Relaxed structures: Pmn21 Cu2CdGeS4(010) on R-3m Sb2Te3(0001)

2 cells of Cu2CdGeS4(010) on 6 of Sb2Te3(0001), with [100] along [10-10]; the film is strained by +2.3% and −3.2% in the plane and +1.0% along its normal. The learned potential PET-MAD placed the film on the substrate, for up to three pairs of terminations. DFT then relaxed up to 6 Å on each side of the interface, with the rest of the substrate held and the rest of the film rigid, and the same atoms of each slab alone.

The interface (16 Cd, 32 Cu, 16 Ge, 64 S, 36 Sb and 54 Te atoms), relaxed in r2SCAN+rVV10:
218
Lattice="0 7.4168 0 -12.8462 0 0 0 0 69.12" pbc="T T F"
Te -12.841 0 6.917
Te -8.559 0 6.917
Te -4.277 0 6.917
Te -10.7 3.709 6.917
Te -6.418 3.709 6.917
Te -2.136 3.709 6.917
Sb -10.701 1.239 8.609
Sb -6.419 1.239 8.609
Sb -2.137 1.239 8.609
Sb -12.842 4.948 8.609
Sb -8.56 4.948 8.609
Sb -4.278 4.948 8.609
Te -12.844 2.474 10.581
Te -8.562 2.474 10.581
Te -4.28 2.474 10.581
Te -10.703 6.183 10.581
Te -6.421 6.183 10.581
Te -2.139 6.183 10.581
Sb -8.564 0 12.548
Sb -4.282 0 12.548
Sb 0 0 12.548
Sb -10.705 3.708 12.548
Sb -6.423 3.708 12.548
Sb -2.141 3.708 12.548
Te -10.705 1.236 14.249
Te -6.423 1.236 14.249
Te -2.141 1.236 14.249
Te -8.564 4.944 14.249
Te -4.282 4.944 14.249
Te 0 4.944 14.249
Te -8.564 2.472 17.278
Te -4.282 2.472 17.278
Te 0 2.472 17.278
Te -10.705 6.181 17.278
Te -6.423 6.181 17.278
Te -2.141 6.181 17.278
Sb -8.564 0 18.979
Sb -4.282 0 18.979
Sb 0 0 18.979
Sb -10.705 3.708 18.979
Sb -6.423 3.708 18.979
Sb -2.141 3.708 18.979
Te -10.705 1.236 20.953
Te -6.423 1.236 20.953
Te -2.141 1.236 20.953
Te -8.564 4.944 20.953
Te -4.282 4.944 20.953
Te 0 4.944 20.953
Sb -8.564 2.472 22.927
Sb -4.282 2.472 22.927
Sb 0 2.472 22.927
Sb -10.705 6.181 22.927
Sb -6.423 6.181 22.927
Sb -2.141 6.181 22.927
Te -8.564 0 24.628
Te -4.282 0 24.628
Te 0 0 24.628
Te -10.705 3.708 24.628
Te -6.423 3.708 24.628
Te -2.141 3.708 24.628
Te -10.705 1.236 27.657
Te -6.423 1.236 27.657
Te -2.141 1.236 27.657
Te -8.564 4.944 27.657
Te -4.282 4.944 27.657
Te 0 4.944 27.657
Sb -8.564 2.472 29.358
Sb -4.282 2.472 29.358
Sb 0 2.472 29.358
Sb -10.705 6.181 29.358
Sb -6.423 6.181 29.358
Sb -2.141 6.181 29.358
Te -4.282 0.003 31.317
Te -10.7 3.72 31.335
Te -2.157 3.708 31.346
Te -12.841 7.408 31.329
Te -8.573 7.407 31.329
Te -6.418 3.707 31.358
Sb -10.71 1.238 33.308
Sb -6.434 1.223 33.291
Sb -2.132 1.22 33.296
Sb -8.559 4.932 33.327
Sb -4.282 4.945 33.344
Sb -0.014 4.936 33.313
Te -4.288 2.465 34.919
Te -8.555 2.451 34.995
Te -0.01 2.456 35.006
Te -10.727 6.183 34.96
Te -2.113 6.169 35.05
Te -6.439 6.166 35.074
S -4.242 0.719 37.934
S -10.655 0.756 37.885
S -10.661 4.228 37.88
S -4.236 4.266 37.933
Cu -12.764 0.676 38.519
Cu -6.357 0.668 38.534
Cu -12.769 4.305 38.522
Cu -6.353 4.328 38.524
S -7.574 2.499 38.726
S -1.168 2.49 38.722
Ge -9.847 2.494 38.992
Ge -3.437 2.493 38.993
Cd -9.847 6.198 39.199
S -7.29 6.204 39.274
Cd -3.386 6.201 39.275
S -0.838 6.201 39.258
Cd -6.549 2.498 41.096
Cd -0.126 2.497 41.089
S -10.425 2.496 41.175
S -4.003 2.496 41.177
Ge -6.621 6.205 41.429
Ge -0.18 6.205 41.419
S -10.783 6.205 41.554
S -4.378 6.204 41.595
Cu -9.758 0.661 42.359
Cu -3.329 0.665 42.359
Cu -9.757 4.331 42.358
Cu -3.327 4.327 42.357
S -7.478 0.557 42.481
S -1.049 0.553 42.473
S -7.477 4.437 42.483
S -1.047 4.441 42.475
S -10.697 0.767 44.462
S -4.273 0.767 44.462
S -10.695 4.226 44.46
S -4.272 4.226 44.46
Cu -6.573 0.628 44.599
Cu -0.15 0.628 44.599
Cu -6.565 4.361 44.602
Cu -0.142 4.361 44.602
S -7.577 2.497 45.43
S -1.154 2.497 45.43
Ge -9.83 2.496 45.583
Ge -3.407 2.496 45.583
Cd -9.805 6.205 45.767
S -7.247 6.203 45.783
Cd -3.382 6.205 45.767
S -0.824 6.203 45.783
S -10.458 2.497 47.739
S -4.035 2.497 47.739
Cd -6.591 2.499 47.759
Cd -0.168 2.499 47.759
Ge -6.621 6.207 47.941
Ge -0.198 6.207 47.941
S -10.792 6.205 48.096
S -4.369 6.205 48.096
Cu -9.779 0.656 48.924
Cu -3.356 0.656 48.924
Cu -9.779 4.338 48.926
Cu -3.356 4.338 48.926
S -7.486 0.519 49.062
S -1.063 0.519 49.062
S -7.483 4.477 49.064
S -1.06 4.477 49.064
S -10.697 0.767 51.036
S -4.273 0.767 51.036
S -10.695 4.226 51.035
S -4.272 4.226 51.035
Cu -6.573 0.628 51.173
Cu -0.15 0.628 51.173
Cu -6.565 4.361 51.176
Cu -0.142 4.361 51.176
S -7.577 2.497 52.004
S -1.154 2.497 52.004
Ge -9.83 2.496 52.157
Ge -3.407 2.496 52.157
Cd -9.805 6.205 52.341
Cd -3.382 6.205 52.341
S -7.247 6.203 52.357
S -0.824 6.203 52.357
S -10.458 2.497 54.313
Cd -6.591 2.499 54.333
S -4.035 2.497 54.313
Cd -0.168 2.499 54.333
Ge -6.621 6.207 54.514
Ge -0.198 6.207 54.514
S -10.792 6.205 54.67
S -4.369 6.205 54.67
Cu -9.779 0.656 55.498
Cu -3.356 0.656 55.498
Cu -9.779 4.338 55.5
Cu -3.356 4.338 55.5
S -7.486 0.519 55.636
S -1.063 0.519 55.636
S -7.483 4.477 55.638
S -1.06 4.477 55.638
S -10.697 0.767 57.61
S -4.273 0.767 57.61
S -10.695 4.226 57.608
S -4.272 4.226 57.608
Cu -6.557 0.606 57.741
Cu -0.134 0.606 57.741
Cu -6.553 4.386 57.747
Cu -0.13 4.386 57.747
S -7.568 2.496 58.526
S -1.145 2.496 58.526
Ge -9.805 2.495 58.673
Ge -3.382 2.495 58.673
S -7.221 6.205 58.94
S -0.798 6.205 58.94
Cd -9.785 6.205 58.962
Cd -3.362 6.205 58.962
S -10.483 2.495 60.812
S -4.06 2.495 60.812
Cd -6.636 2.5 60.885
Cd -0.213 2.5 60.885
Ge -6.629 6.208 61.133
Ge -0.206 6.208 61.133
S -10.783 6.205 61.379
S -4.36 6.205 61.379
Cu -9.521 0.608 61.478
Cu -3.098 0.608 61.478
Cu -9.518 4.384 61.476
Cu -3.094 4.384 61.476
S -7.453 0.531 62.222
S -1.03 0.531 62.222
S -7.45 4.468 62.226
S -1.027 4.468 62.226

The strained slab of Pmn21 Cu2CdGeS4(010) alone (16 Cd, 32 Cu, 16 Ge and 64 S atoms), relaxed in r2SCAN+rVV10:
128
Lattice="0 7.4168 0 -12.8462 0 0 0 0 38.4" pbc="T T F"
S -10.684 0.751 7.026
S -4.261 0.751 7.026
S -10.684 4.254 7.027
S -4.261 4.254 7.027
Cu -12.766 4.319 7.75
Cu -12.765 0.685 7.75
Cu -6.342 0.685 7.751
S -7.594 2.502 7.846
S -1.171 2.502 7.847
Cu -6.343 4.318 7.75
Ge -9.868 2.502 8.11
Ge -3.445 2.502 8.11
Cd -9.864 6.211 8.371
S -7.297 6.21 8.438
Cd -3.441 6.211 8.371
S -0.874 6.21 8.438
Cd -6.561 2.502 10.234
Cd -0.138 2.502 10.234
S -10.434 2.501 10.301
S -4.011 2.501 10.301
Ge -6.625 6.21 10.59
Ge -0.201 6.21 10.59
S -10.803 6.209 10.722
S -4.379 6.209 10.722
Cu -9.769 0.674 11.505
Cu -3.346 0.674 11.505
Cu -9.768 4.327 11.505
Cu -3.345 4.327 11.505
S -7.487 0.565 11.631
S -1.064 0.565 11.631
S -7.486 4.438 11.633
S -1.063 4.438 11.633
S -10.707 0.769 13.611
S -4.284 0.769 13.611
S -10.706 4.228 13.609
S -4.282 4.228 13.609
Cu -6.583 0.631 13.748
Cu -0.16 0.631 13.748
Cu -6.575 4.363 13.751
Cu -0.152 4.363 13.751
S -7.588 2.5 14.579
S -1.165 2.5 14.579
Ge -9.841 2.498 14.732
Ge -3.418 2.498 14.732
Cd -9.815 6.207 14.916
S -7.257 6.206 14.932
Cd -3.392 6.207 14.916
S -0.834 6.206 14.932
S -10.468 2.5 16.888
Cd -6.601 2.501 16.908
S -4.045 2.5 16.888
Cd -0.178 2.501 16.908
Ge -6.631 6.209 17.089
Ge -0.208 6.209 17.089
S -10.802 6.207 17.245
S -4.379 6.207 17.245
Cu -9.79 0.659 18.073
Cu -3.367 0.659 18.073
Cu -9.789 4.34 18.075
Cu -3.366 4.34 18.075
S -7.496 0.522 18.211
S -1.073 0.522 18.211
S -7.494 4.479 18.213
S -1.071 4.479 18.213
S -10.707 0.769 20.185
S -4.284 0.769 20.185
S -10.706 4.228 20.183
S -4.282 4.228 20.183
Cu -6.583 0.631 20.322
Cu -0.16 0.631 20.322
Cu -6.575 4.363 20.325
Cu -0.152 4.363 20.325
S -7.588 2.5 21.153
S -1.165 2.5 21.153
Ge -9.841 2.498 21.306
Ge -3.418 2.498 21.306
Cd -9.815 6.207 21.49
S -7.257 6.206 21.506
Cd -3.392 6.207 21.49
S -0.834 6.206 21.506
S -10.468 2.5 23.462
Cd -6.601 2.501 23.482
S -4.045 2.5 23.462
Cd -0.178 2.501 23.482
Ge -6.631 6.209 23.663
Ge -0.208 6.209 23.663
S -10.802 6.207 23.819
S -4.379 6.207 23.819
Cu -9.79 0.659 24.647
Cu -3.367 0.659 24.647
Cu -9.789 4.34 24.649
Cu -3.366 4.34 24.649
S -7.496 0.522 24.785
S -1.073 0.522 24.785
S -7.494 4.479 24.787
S -1.071 4.479 24.787
S -10.707 0.769 26.759
S -4.284 0.769 26.759
S -10.706 4.228 26.757
S -4.282 4.228 26.757
Cu -6.567 0.608 26.89
Cu -0.144 0.608 26.89
Cu -6.563 4.388 26.896
Cu -0.14 4.388 26.896
S -7.578 2.498 27.674
S -1.155 2.498 27.674
Ge -9.815 2.498 27.822
Ge -3.392 2.498 27.822
Cd -9.796 6.207 28.111
S -7.232 6.208 28.089
Cd -3.373 6.207 28.111
S -0.809 6.208 28.089
S -10.493 2.498 29.961
Cd -6.646 2.503 30.034
S -4.07 2.498 29.961
Cd -0.223 2.503 30.034
Ge -6.639 6.21 30.282
Ge -0.216 6.21 30.282
S -10.793 6.207 30.528
S -4.37 6.207 30.528
Cu -9.531 0.611 30.627
Cu -3.108 0.611 30.627
Cu -9.528 4.387 30.625
Cu -3.105 4.387 30.625
S -7.464 0.533 31.371
S -1.041 0.533 31.371
S -7.461 4.47 31.375
S -1.037 4.47 31.375
